Relaxed structures from a DFT study of Si in place of Al at the 180° domain wall on (21-30) in wurtzite AlN

They can include metastable forms and reference structures, such as a clean host or a free molecule. Learned potentials proposed many of the starting structures, and made any amorphous part.

The defect with the wall at one place (Al107N108Si, charge +1), relaxed in r2SCAN+rVV10:
216
Lattice="10.0516 0 0 0 8.0474 0 -0.0002 2.8696 26.946" pbc="T T T"
N 2.681 0.238 0.366
Al 4.584 0.248 0.378
N 7.708 0.237 0.365
Al 9.611 0.248 0.374
N 0.167 1.94 0.699
Al 2.071 1.929 0.709
N 5.194 1.94 0.701
Al 7.097 1.928 0.709
N 2.677 5.418 1.372
Al 4.587 5.419 1.384
N 7.703 5.417 1.371
Al 9.613 5.419 1.382
N 0.182 7.132 1.668
Al 2.059 7.127 1.668
N 5.209 7.132 1.671
Al 7.085 7.127 1.668
N 2.692 2.538 2.339
Al 4.574 2.536 2.338
N 7.718 2.538 2.339
Al 9.6 2.535 2.338
N 0.18 4.253 2.67
Al 2.063 4.258 2.668
N 5.206 4.253 2.671
Al 7.089 4.258 2.668
N 2.687 7.709 3.33
Al 4.577 7.71 3.337
N 7.713 7.709 3.329
Al 9.603 7.71 3.336
N 0.175 1.385 3.666
Al 2.066 1.384 3.67
N 5.201 1.386 3.666
Al 7.092 1.384 3.669
N 2.689 4.83 4.33
Al 4.578 4.829 4.333
N 7.715 4.83 4.329
Al 9.604 4.829 4.333
N 0.175 6.555 4.658
Al 2.068 6.556 4.658
N 5.201 6.555 4.658
Al 7.094 6.556 4.658
N 2.688 1.958 5.33
Al 4.581 1.957 5.329
N 7.714 1.958 5.329
Al 9.607 1.956 5.329
N 0.176 3.683 5.659
Al 2.065 3.684 5.654
N 5.202 3.683 5.658
Al 7.091 3.684 5.654
N 2.688 7.127 6.322
Al 4.579 7.129 6.318
N 7.714 7.127 6.322
Al 9.605 7.129 6.319
Al 2.064 0.803 6.65
Al 7.09 0.803 6.649
N 0.174 0.804 6.658
N 5.2 0.804 6.658
N 2.693 4.261 7.318
Al 4.575 4.255 7.319
N 7.719 4.26 7.317
Al 9.601 4.255 7.32
Al 2.061 5.978 7.65
N 5.205 5.975 7.649
Al 7.087 5.977 7.649
N 0.179 5.975 7.651
N 2.695 1.381 8.317
Al 4.571 1.386 8.319
N 7.721 1.381 8.316
Al 9.597 1.386 8.32
N 0.163 3.096 8.619
Al 2.073 3.094 8.605
N 5.19 3.095 8.616
Al 7.099 3.094 8.603
N 2.68 6.573 9.288
Al 4.583 6.585 9.278
N 7.707 6.572 9.288
Al 9.61 6.584 9.282
N 0.167 8.276 9.623
Al 2.071 8.266 9.61
N 5.195 8.276 9.621
Al 7.097 8.265 9.609
Al 0.265 3.695 10.364
N 2.166 3.685 10.367
Al 5.291 3.696 10.36
N 7.193 3.684 10.365
Al 2.778 5.376 10.693
N 4.681 5.388 10.699
Al 7.803 5.375 10.693
N 9.706 5.387 10.707
Al 0.264 8.867 11.369
N 2.173 8.865 11.37
Al 5.29 8.867 11.366
N 7.2 8.864 11.369
Al 2.795 2.526 11.65
Al 7.82 2.525 11.649
N 4.67 2.532 11.669
N 9.696 2.533 11.676
Al 0.28 5.984 12.329
N 2.161 5.985 12.34
Al 5.308 5.985 12.321
N 7.19 5.985 12.339
Al 2.794 7.706 12.652
N 4.676 7.701 12.67
Al 7.819 7.706 12.652
N 9.702 7.703 12.677
Al 0.286 3.111 13.323
N 2.173 3.109 13.329
Al 5.308 3.11 13.319
N 7.198 3.108 13.327
Al 2.798 4.83 13.649
N 4.688 4.833 13.664
Al 7.817 4.828 13.652
N 9.71 4.83 13.684
Al 0.284 8.286 14.321
N 2.173 8.279 14.329
Al 5.312 8.279 14.317
N 7.202 8.279 14.329
Al 2.8 1.956 14.641
Al 7.819 1.958 14.642
N 4.691 1.958 14.656
N 9.714 1.971 14.672
Al 0.297 5.42 15.313
N 2.177 5.406 15.324
Al 5.311 5.404 15.313
N 7.21 5.4 15.328
Al 2.809 7.132 15.639
Al 7.823 7.13 15.641
N 4.696 7.128 15.652
N 9.714 7.128 15.656
Al 0.299 2.514 16.321
N 2.178 2.528 16.318
Al 5.314 2.531 16.307
N 7.215 2.536 16.317
Al 2.794 4.249 16.626
Al 7.813 4.257 16.649
N 4.676 4.256 16.654
N 9.756 4.283 16.741
Al 0.302 7.696 17.291
N 2.181 7.7 17.308
Al 5.316 7.699 17.306
N 7.215 7.697 17.315
Al 2.815 9.425 17.635
N 4.702 9.425 17.639
Al 7.823 9.424 17.638
N 9.718 9.41 17.646
Si 0.294 4.828 18.301
N 2.071 4.829 18.3
Al 5.313 4.829 18.301
N 7.2 4.829 18.3
N 4.678 6.544 18.631
Al 7.815 6.542 18.632
N 9.757 6.455 18.614
Al 2.796 6.566 18.637
Al 0.305 9.996 19.285
N 2.183 10.003 19.292
Al 5.315 10.006 19.298
N 7.215 10.012 19.295
N 9.757 3.743 19.548
Al 2.795 3.672 19.638
N 4.677 3.686 19.618
Al 7.815 3.687 19.622
Al 0.299 7.127 20.306
N 2.178 7.128 20.288
Al 5.314 7.128 20.294
N 7.215 7.127 20.28
Al 2.808 8.854 20.63
N 4.697 8.853 20.617
Al 7.822 8.855 20.627
N 9.718 8.856 20.599
Al 0.298 4.272 21.293
N 2.177 4.259 21.278
Al 5.311 4.255 21.289
N 7.21 4.254 21.272
Al 2.807 5.981 21.628
N 4.694 5.979 21.613
Al 7.821 5.981 21.626
N 9.713 5.983 21.609
Al 0.285 9.425 22.285
N 2.175 9.428 22.276
Al 5.309 9.426 22.292
N 7.202 9.426 22.278
Al 2.8 3.104 22.616
N 4.689 3.107 22.604
Al 7.819 3.104 22.612
N 9.712 3.108 22.579
Al 0.282 6.555 23.285
N 2.171 6.551 23.272
Al 5.307 6.554 23.286
N 7.198 6.55 23.272
Al 2.795 8.274 23.615
N 4.684 8.276 23.607
Al 7.82 8.273 23.614
N 9.71 8.278 23.6
Al 0.279 3.677 24.272
N 2.161 3.683 24.26
Al 5.306 3.678 24.281
N 7.19 3.683 24.26
Al 2.794 5.399 24.614
N 4.675 5.397 24.598
Al 7.819 5.399 24.614
N 9.701 5.396 24.593
Al 0.281 8.858 25.281
N 2.156 8.852 25.264
Al 5.306 8.858 25.284
N 7.182 8.851 25.264
Al 2.776 10.565 25.565
N 4.686 10.567 25.563
Al 7.801 10.564 25.564
N 9.71 10.567 25.555
Al 0.265 6.006 26.24
N 2.168 5.996 26.235
Al 5.291 6.007 26.243
N 7.194 5.995 26.236
Al 2.777 7.688 26.573
N 4.679 7.699 26.569
Al 7.803 7.688 26.572
N 9.705 7.698 26.565

The defect with the wall at one place (Al107N108Si, charge +1), relaxed in r2SCAN+rVV10:
216
Lattice="10.0516 0 0 0 8.0474 0 -0.0002 2.8696 26.946" pbc="T T T"
N 2.698 0.238 0.379
Al 4.6 0.249 0.374
N 7.725 0.239 0.38
Al 9.626 0.249 0.377
N 0.185 1.941 0.721
Al 2.088 1.929 0.707
N 5.21 1.941 0.713
Al 7.113 1.93 0.706
N 2.691 5.417 1.383
Al 4.601 5.42 1.38
N 7.718 5.418 1.384
Al 9.627 5.42 1.383
N 0.195 7.134 1.689
Al 2.071 7.126 1.663
N 5.221 7.133 1.683
Al 7.096 7.127 1.663
Al 4.583 2.538 2.334
Al 9.611 2.538 2.343
N 2.701 2.538 2.353
N 7.73 2.539 2.353
N 0.19 4.257 2.69
Al 2.072 4.26 2.666
N 5.215 4.255 2.683
Al 7.098 4.26 2.665
N 2.693 7.708 3.34
Al 4.583 7.711 3.332
N 7.718 7.71 3.343
Al 9.605 7.712 3.337
N 0.181 1.383 3.698
Al 2.074 1.381 3.665
N 5.204 1.387 3.678
Al 7.093 1.384 3.663
N 2.689 4.832 4.342
Al 4.579 4.833 4.33
N 7.718 4.832 4.343
Al 9.607 4.839 4.334
N 0.177 6.571 4.685
Al 2.072 6.559 4.655
N 5.2 6.558 4.67
Al 7.091 6.557 4.654
N 2.681 1.953 5.341
Al 4.58 1.957 5.326
N 7.715 1.96 5.337
Al 9.594 1.972 5.327
N 0.177 3.681 5.669
Al 2.068 3.683 5.654
N 5.195 3.681 5.666
Al 7.083 3.685 5.652
N 2.676 7.136 6.33
Al 4.577 7.132 6.32
N 7.713 7.129 6.331
Al 9.593 7.115 6.334
Al 7.098 0.803 6.64
Al 2.078 0.81 6.662
N 5.215 0.809 6.667
N 0.136 0.836 6.755
Al 9.589 4.25 7.304
N 2.676 4.25 7.327
Al 4.575 4.252 7.319
N 7.711 4.254 7.321
Al 7.077 5.978 7.648
N 0.173 5.963 7.658
Al 2.068 5.977 7.65
N 5.189 5.978 7.652
N 2.691 1.382 8.313
Al 4.578 1.382 8.313
N 7.821 1.383 8.313
Si 9.598 1.382 8.313
N 0.135 3.008 8.626
Al 2.076 3.095 8.644
N 5.213 3.097 8.644
Al 7.096 3.119 8.649
Al 9.587 6.55 9.297
N 2.676 6.565 9.308
Al 4.576 6.559 9.311
N 7.709 6.557 9.304
N 0.135 8.343 9.559
Al 2.078 8.287 9.633
N 5.214 8.286 9.63
Al 7.096 8.273 9.651
N 2.677 3.681 10.292
Al 4.577 3.681 10.306
N 7.713 3.682 10.3
Al 9.593 3.68 10.317
N 0.174 5.409 10.61
Al 2.07 5.408 10.639
N 5.194 5.406 10.63
Al 7.083 5.407 10.642
N 2.681 8.855 11.284
Al 4.58 8.856 11.301
N 7.715 8.86 11.29
Al 9.594 8.873 11.304
N 0.178 2.536 11.62
Al 2.07 2.534 11.638
N 5.197 2.533 11.625
Al 7.085 2.535 11.64
N 2.689 5.979 12.29
Al 4.582 5.98 12.304
N 7.716 5.981 12.288
Al 9.606 5.978 12.296
N 0.179 7.708 12.59
Al 2.072 7.705 12.624
N 5.202 7.708 12.616
Al 7.091 7.706 12.628
N 2.693 3.104 13.284
Al 4.584 3.107 13.298
N 7.72 3.104 13.284
Al 9.609 3.108 13.297
N 0.181 4.831 13.612
Al 2.071 4.827 13.626
N 5.207 4.829 13.619
Al 7.096 4.828 13.626
N 2.701 8.284 14.272
Al 4.585 8.279 14.293
N 7.73 8.284 14.272
Al 9.612 8.278 14.283
N 0.19 1.95 14.605
Al 2.071 1.953 14.626
N 5.216 1.951 14.611
Al 7.097 1.953 14.626
N 2.709 5.404 15.276
Al 4.585 5.411 15.296
N 7.735 5.405 15.276
Al 9.61 5.411 15.293
N 0.18 7.121 15.567
Al 2.09 7.117 15.576
N 5.205 7.12 15.576
Al 7.115 7.119 15.578
N 2.696 2.548 16.248
N 7.723 2.55 16.248
Al 4.6 2.56 16.255
Al 9.626 2.56 16.252
Al 2.088 4.241 16.585
Al 7.113 4.242 16.585
N 0.186 4.252 16.577
N 5.211 4.252 16.581
Al 0.28 7.718 17.331
N 2.183 7.707 17.323
Al 5.307 7.718 17.336
N 7.21 7.708 17.324
Al 2.793 9.398 17.668
N 4.697 9.41 17.66
Al 7.82 9.399 17.667
N 9.724 9.41 17.657
Al 0.278 4.842 18.34
N 2.188 4.841 18.33
Al 5.304 4.842 18.342
N 7.214 4.841 18.331
Al 2.806 6.55 18.626
N 4.682 6.555 18.629
Al 7.832 6.55 18.627
N 9.708 6.555 18.627
Al 0.291 10.006 19.296
N 2.172 10.008 19.298
Al 5.317 10.006 19.297
N 7.198 10.009 19.298
Al 2.802 3.681 19.627
N 4.684 3.676 19.63
Al 7.828 3.682 19.627
N 9.71 3.676 19.629
Al 0.287 7.133 20.295
N 2.178 7.132 20.288
Al 5.313 7.133 20.296
N 7.204 7.132 20.289
Al 2.799 8.854 20.628
N 4.69 8.856 20.625
Al 7.824 8.854 20.628
N 9.716 8.856 20.625
Al 0.287 4.252 21.292
N 2.176 4.253 21.288
Al 5.312 4.253 21.292
N 7.202 4.253 21.289
Al 2.796 5.979 21.617
N 4.689 5.978 21.617
Al 7.822 5.979 21.617
N 9.715 5.978 21.617
Al 0.284 9.427 22.288
N 2.176 9.428 22.289
Al 5.31 9.427 22.288
N 7.202 9.429 22.289
Al 2.8 3.106 22.613
N 4.689 3.106 22.618
Al 7.825 3.107 22.614
N 9.715 3.106 22.618
Al 0.286 6.552 23.278
N 2.177 6.55 23.281
Al 5.312 6.552 23.277
N 7.203 6.55 23.281
Al 2.801 8.273 23.609
N 4.691 8.275 23.617
Al 7.826 8.274 23.609
N 9.716 8.275 23.618
Al 0.29 3.678 24.279
N 2.172 3.683 24.276
Al 5.315 3.678 24.278
N 7.198 3.683 24.277
Al 2.804 5.4 24.609
N 4.686 5.398 24.608
Al 7.83 5.401 24.609
N 9.712 5.398 24.611
Al 0.294 8.856 25.279
N 2.17 8.851 25.276
Al 5.319 8.857 25.278
N 7.196 8.852 25.277
Al 2.791 10.564 25.563
N 4.701 10.566 25.575
Al 7.818 10.565 25.564
N 9.728 10.566 25.578
Al 0.28 6.007 26.242
N 2.184 5.995 26.248
Al 5.307 6.008 26.238
N 7.211 5.997 26.248
Al 2.793 7.688 26.569
N 4.696 7.699 26.58
Al 7.82 7.689 26.57
N 9.723 7.699 26.583

The defect with the wall at one place (Al107N108Si, charge +1), relaxed in r2SCAN+rVV10:
216
Lattice="10.0516 0 0 0 8.0474 0 -0.0002 2.8696 26.946" pbc="T T T"
N 2.688 0.238 0.371
Al 4.59 0.247 0.374
N 7.714 0.238 0.371
Al 9.617 0.247 0.374
N 0.174 1.939 0.705
Al 2.078 1.929 0.706
N 5.2 1.939 0.705
Al 7.104 1.929 0.706
N 2.684 5.418 1.377
Al 4.594 5.419 1.38
N 7.71 5.418 1.376
Al 9.62 5.418 1.381
N 0.189 7.132 1.676
Al 2.065 7.127 1.665
N 5.215 7.132 1.675
Al 7.091 7.127 1.664
N 2.698 2.538 2.344
Al 4.58 2.536 2.334
N 7.724 2.538 2.343
Al 9.606 2.535 2.335
N 0.186 4.253 2.677
Al 2.069 4.258 2.666
N 5.212 4.253 2.675
Al 7.095 4.258 2.665
N 2.692 7.709 3.335
Al 4.583 7.71 3.333
N 7.718 7.709 3.334
Al 9.608 7.71 3.335
N 0.18 1.386 3.673
Al 2.071 1.384 3.666
N 5.206 1.386 3.671
Al 7.097 1.384 3.665
N 2.693 4.83 4.335
Al 4.583 4.83 4.33
N 7.72 4.83 4.334
Al 9.609 4.829 4.333
N 0.18 6.555 4.664
Al 2.073 6.556 4.655
N 5.206 6.555 4.662
Al 7.098 6.556 4.654
N 2.692 1.959 5.335
Al 4.585 1.957 5.326
N 7.718 1.958 5.333
Al 9.61 1.957 5.328
N 0.179 3.683 5.671
Al 2.069 3.684 5.653
N 5.205 3.683 5.664
Al 7.095 3.684 5.651
N 2.691 7.127 6.326
Al 4.582 7.13 6.314
N 7.718 7.127 6.325
Al 9.608 7.129 6.316
Al 2.069 0.803 6.647
Al 7.091 0.802 6.643
N 0.179 0.805 6.666
N 5.202 0.805 6.662
N 2.694 4.26 7.325
Al 4.578 4.255 7.318
N 7.722 4.26 7.322
Al 9.603 4.256 7.324
Al 2.065 5.979 7.649
Al 7.088 5.977 7.645
N 0.183 5.978 7.66
N 5.207 5.976 7.651
N 2.697 1.382 8.323
Al 4.575 1.387 8.318
N 7.723 1.38 8.315
Al 9.596 1.386 8.316
N 0.158 3.093 8.639
Al 2.074 3.093 8.603
N 5.194 3.096 8.622
Al 7.102 3.091 8.598
N 2.684 6.576 9.292
Al 4.591 6.589 9.276
N 7.707 6.572 9.29
Al 9.608 6.591 9.28
N 0.161 8.289 9.64
Al 2.071 8.267 9.609
N 5.201 8.28 9.626
Al 7.101 8.266 9.603
Al 0.279 3.709 10.367
N 2.168 3.686 10.371
Al 5.298 3.693 10.362
N 7.211 3.673 10.368
Al 2.795 5.376 10.688
N 4.695 5.387 10.695
Al 7.803 5.375 10.688
N 9.706 5.386 10.702
Al 0.277 8.852 11.387
N 2.173 8.862 11.376
Al 5.3 8.868 11.369
N 7.223 8.868 11.366
Al 2.791 2.519 11.639
N 4.66 2.533 11.675
Al 7.815 2.527 11.664
N 9.741 2.561 11.77
Al 0.299 5.976 12.308
N 2.169 5.982 12.331
Al 5.312 5.979 12.322
N 7.201 5.977 12.337
Al 2.81 7.702 12.654
N 4.69 7.698 12.664
Al 7.82 7.7 12.656
N 9.705 7.681 12.675
Si 0.291 3.11 13.329
N 2.066 3.108 13.322
Al 5.309 3.11 13.324
N 7.195 3.107 13.319
N 9.753 4.734 13.637
Al 2.79 4.842 13.659
N 4.672 4.823 13.652
Al 7.811 4.819 13.653
Al 0.302 8.272 14.311
N 2.179 8.278 14.315
Al 5.313 8.281 14.323
N 7.211 8.287 14.317
N 4.674 1.962 14.638
Al 7.808 1.963 14.641
N 9.753 2.019 14.57
Al 2.79 1.948 14.658
Al 0.297 5.404 15.328
N 2.175 5.404 15.31
Al 5.312 5.404 15.314
N 7.212 5.404 15.301
N 4.694 7.128 15.639
Al 7.819 7.131 15.648
N 9.715 7.132 15.621
Al 2.806 7.13 15.651
Al 0.297 2.549 16.316
N 2.176 2.534 16.3
Al 5.31 2.532 16.31
N 7.209 2.53 16.294
Al 2.806 4.258 16.649
N 4.694 4.256 16.634
Al 7.82 4.257 16.646
N 9.712 4.26 16.63
Al 0.287 7.701 17.304
N 2.175 7.704 17.296
Al 5.311 7.703 17.311
N 7.202 7.702 17.297
Al 2.799 9.427 17.641
N 4.689 9.429 17.626
Al 7.819 9.426 17.637
N 9.712 9.43 17.602
Al 0.283 4.832 18.306
N 2.173 4.83 18.292
Al 5.309 4.831 18.306
N 7.199 4.83 18.292
Al 2.796 6.555 18.637
N 4.685 6.554 18.626
Al 7.819 6.554 18.637
N 9.711 6.556 18.619
Al 0.279 10.002 19.291
N 2.169 10.002 19.285
Al 5.307 10.003 19.299
N 7.199 10.002 19.285
Al 2.793 3.679 19.631
N 4.683 3.679 19.62
Al 7.818 3.679 19.63
N 9.709 3.678 19.614
Al 0.279 7.129 20.293
N 2.169 7.129 20.285
Al 5.304 7.129 20.296
N 7.195 7.129 20.285
Al 2.791 8.853 20.626
N 4.682 8.854 20.617
Al 7.816 8.853 20.626
N 9.708 8.854 20.61
Al 0.277 4.252 21.287
N 2.168 4.254 21.279
Al 5.303 4.253 21.289
N 7.194 4.254 21.279
Al 2.79 5.978 21.621
N 4.681 5.978 21.613
Al 7.816 5.978 21.621
N 9.707 5.977 21.61
Al 0.275 9.427 22.284
N 2.167 9.427 22.279
Al 5.301 9.427 22.288
N 7.194 9.427 22.279
Al 2.79 3.106 22.613
N 4.68 3.105 22.609
Al 7.816 3.106 22.613
N 9.706 3.105 22.606
N 2.167 6.55 23.274
N 7.193 6.55 23.274
Al 0.276 6.551 23.277
Al 5.302 6.552 23.279
Al 2.791 8.273 23.609
N 4.681 8.275 23.609
Al 7.816 8.273 23.609
N 9.707 8.275 23.606
Al 0.279 3.677 24.276
N 2.161 3.683 24.267
Al 5.305 3.677 24.278
N 7.187 3.683 24.267
Al 2.794 5.4 24.61
N 4.675 5.397 24.602
Al 7.819 5.4 24.61
N 9.701 5.397 24.6
Al 0.282 8.856 25.277
N 2.158 8.851 25.268
Al 5.308 8.856 25.278
N 7.185 8.851 25.268
Al 2.78 10.564 25.563
N 4.689 10.565 25.567
Al 7.806 10.564 25.563
N 9.715 10.565 25.567
Al 0.27 6.006 26.238
N 2.173 5.996 26.24
Al 5.296 6.007 26.239
N 7.199 5.996 26.24
Al 2.783 7.689 26.569
N 4.685 7.698 26.572
Al 7.809 7.689 26.569
N 9.711 7.698 26.572

The defect with the wall at one place (Al107N108Si, charge +1), relaxed in r2SCAN+rVV10:
216
Lattice="10.0516 0 0 0 8.0474 0 -0.0002 2.8696 26.946" pbc="T T T"
N 2.69 0.238 0.372
Al 4.592 0.247 0.374
N 7.716 0.238 0.372
Al 9.618 0.247 0.374
N 0.176 1.939 0.704
Al 2.079 1.93 0.705
N 5.202 1.939 0.704
Al 7.105 1.929 0.705
N 2.686 5.418 1.377
Al 4.596 5.419 1.381
N 7.712 5.418 1.377
Al 9.622 5.418 1.381
N 0.191 7.132 1.676
Al 2.067 7.127 1.665
N 5.217 7.132 1.675
Al 7.093 7.127 1.665
N 2.701 2.539 2.342
Al 4.582 2.536 2.334
N 7.727 2.539 2.342
Al 9.608 2.536 2.334
N 0.188 4.253 2.678
Al 2.071 4.259 2.667
N 5.215 4.253 2.677
Al 7.097 4.258 2.667
N 2.695 7.709 3.335
Al 4.585 7.71 3.334
N 7.721 7.708 3.335
Al 9.611 7.71 3.335
N 0.183 1.386 3.67
Al 2.074 1.384 3.664
N 5.209 1.386 3.668
Al 7.1 1.384 3.664
N 2.696 4.831 4.337
Al 4.586 4.83 4.332
N 7.722 4.83 4.338
Al 9.612 4.83 4.334
N 0.183 6.556 4.666
Al 2.076 6.557 4.656
N 5.209 6.556 4.665
Al 7.101 6.556 4.656
N 2.696 1.959 5.33
Al 4.587 1.957 5.322
N 7.722 1.958 5.329
Al 9.613 1.957 5.323
N 0.183 3.681 5.671
Al 2.075 3.683 5.656
N 5.209 3.681 5.666
Al 7.1 3.681 5.657
N 2.695 7.131 6.328
Al 4.588 7.13 6.32
N 7.721 7.13 6.329
Al 9.613 7.13 6.32
Al 2.073 0.809 6.645
Al 7.096 0.807 6.643
N 0.183 0.809 6.661
N 5.207 0.808 6.658
N 2.694 4.254 7.327
Al 4.586 4.255 7.315
N 7.721 4.252 7.33
Al 9.611 4.257 7.32
Al 2.072 5.979 7.641
Al 7.095 5.976 7.641
N 0.181 5.982 7.663
N 5.205 5.979 7.658
N 2.698 1.387 8.318
Al 4.582 1.38 8.312
N 7.723 1.384 8.313
Al 9.603 1.382 8.309
Al 2.067 3.103 8.642
Al 7.094 3.099 8.646
N 0.184 3.097 8.666
N 5.212 3.1 8.656
N 2.701 6.561 9.316
Al 4.58 6.561 9.314
N 7.726 6.551 9.316
Al 9.598 6.567 9.313
N 0.156 8.283 9.629
Al 2.074 8.271 9.598
N 5.197 8.27 9.617
Al 7.104 8.265 9.593
N 2.675 3.7 10.289
Al 4.581 3.71 10.276
N 7.733 3.686 10.294
Al 9.624 3.721 10.281
N 0.174 5.407 10.618
Al 2.079 5.397 10.599
N 5.205 5.396 10.617
Al 7.106 5.384 10.602
Al 0.272 8.857 11.373
N 2.162 8.857 11.368
Al 5.298 8.869 11.357
N 7.212 8.862 11.357
Al 2.771 2.497 11.678
N 4.665 2.51 11.702
Al 7.792 2.505 11.698
N 9.746 2.546 11.786
Al 0.278 5.987 12.355
N 2.175 5.989 12.362
Al 5.297 5.985 12.364
N 7.218 5.98 12.363
Al 2.809 7.696 12.647
Al 7.819 7.694 12.649
N 4.683 7.701 12.658
N 9.697 7.69 12.669
Si 0.286 3.107 13.322
N 2.057 3.113 13.324
Al 5.305 3.108 13.319
N 7.183 3.111 13.325
N 9.741 4.729 13.638
Al 2.788 4.844 13.654
N 4.663 4.816 13.655
Al 7.81 4.819 13.65
Al 0.299 8.279 14.309
N 2.176 8.283 14.31
Al 5.309 8.286 14.32
N 7.207 8.29 14.312
N 4.671 1.964 14.642
Al 7.806 1.963 14.645
N 9.749 2.023 14.573
Al 2.789 1.949 14.663
Al 0.295 5.403 15.331
N 2.172 5.402 15.31
Al 5.31 5.402 15.317
N 7.209 5.402 15.302
Al 2.801 7.13 15.646
N 4.692 7.128 15.635
Al 7.815 7.131 15.643
N 9.712 7.132 15.616
Al 0.294 2.55 16.317
N 2.173 2.536 16.301
Al 5.307 2.532 16.312
N 7.207 2.531 16.296
Al 2.803 4.259 16.65
N 4.691 4.256 16.636
Al 7.817 4.258 16.648
N 9.709 4.26 16.632
Al 0.285 7.702 17.301
N 2.173 7.704 17.293
Al 5.308 7.703 17.308
N 7.2 7.702 17.294
Al 2.797 9.427 17.641
N 4.687 9.428 17.627
Al 7.816 9.426 17.637
N 9.71 9.43 17.602
Al 0.281 4.833 18.308
N 2.171 4.83 18.293
Al 5.307 4.831 18.308
N 7.197 4.83 18.294
Al 2.794 6.555 18.636
N 4.683 6.555 18.625
Al 7.817 6.555 18.636
N 9.709 6.557 18.618
Al 0.278 10.001 19.291
N 2.168 10.002 19.285
Al 5.305 10.002 19.3
N 7.197 10.002 19.286
Al 2.792 3.679 19.631
N 4.682 3.679 19.62
Al 7.817 3.679 19.631
N 9.708 3.678 19.615
Al 0.278 7.129 20.292
N 2.168 7.129 20.284
Al 5.303 7.129 20.296
N 7.194 7.129 20.284
Al 2.79 8.853 20.626
N 4.681 8.853 20.617
Al 7.815 8.853 20.626
N 9.706 8.854 20.61
Al 0.276 4.252 21.287
N 2.167 4.254 21.28
Al 5.302 4.253 21.29
N 7.193 4.254 21.28
Al 2.789 5.978 21.62
N 4.68 5.978 21.613
Al 7.815 5.978 21.62
N 9.706 5.977 21.609
Al 0.274 9.427 22.284
N 2.167 9.427 22.279
Al 5.3 9.427 22.288
N 7.193 9.427 22.28
Al 2.79 3.105 22.613
N 4.68 3.105 22.609
Al 7.816 3.105 22.613
N 9.705 3.105 22.607
Al 0.276 6.551 23.277
N 2.167 6.55 23.274
Al 5.302 6.552 23.279
N 7.193 6.55 23.274
Al 2.791 8.273 23.609
N 4.681 8.275 23.609
Al 7.817 8.273 23.609
N 9.707 8.275 23.606
Al 0.279 3.677 24.276
N 2.162 3.683 24.268
Al 5.305 3.677 24.278
N 7.187 3.683 24.268
Al 2.794 5.4 24.609
N 4.675 5.397 24.601
Al 7.82 5.4 24.609
N 9.701 5.397 24.6
Al 0.283 8.856 25.277
N 2.159 8.851 25.268
Al 5.309 8.856 25.279
N 7.185 8.851 25.268
Al 2.78 10.564 25.563
N 4.69 10.565 25.568
Al 7.806 10.564 25.564
N 9.716 10.565 25.567
Al 0.271 6.006 26.237
N 2.174 5.997 26.239
Al 5.297 6.007 26.238
N 7.2 5.997 26.239
Al 2.784 7.689 26.57
N 4.686 7.698 26.573
Al 7.81 7.689 26.57
N 9.712 7.698 26.572
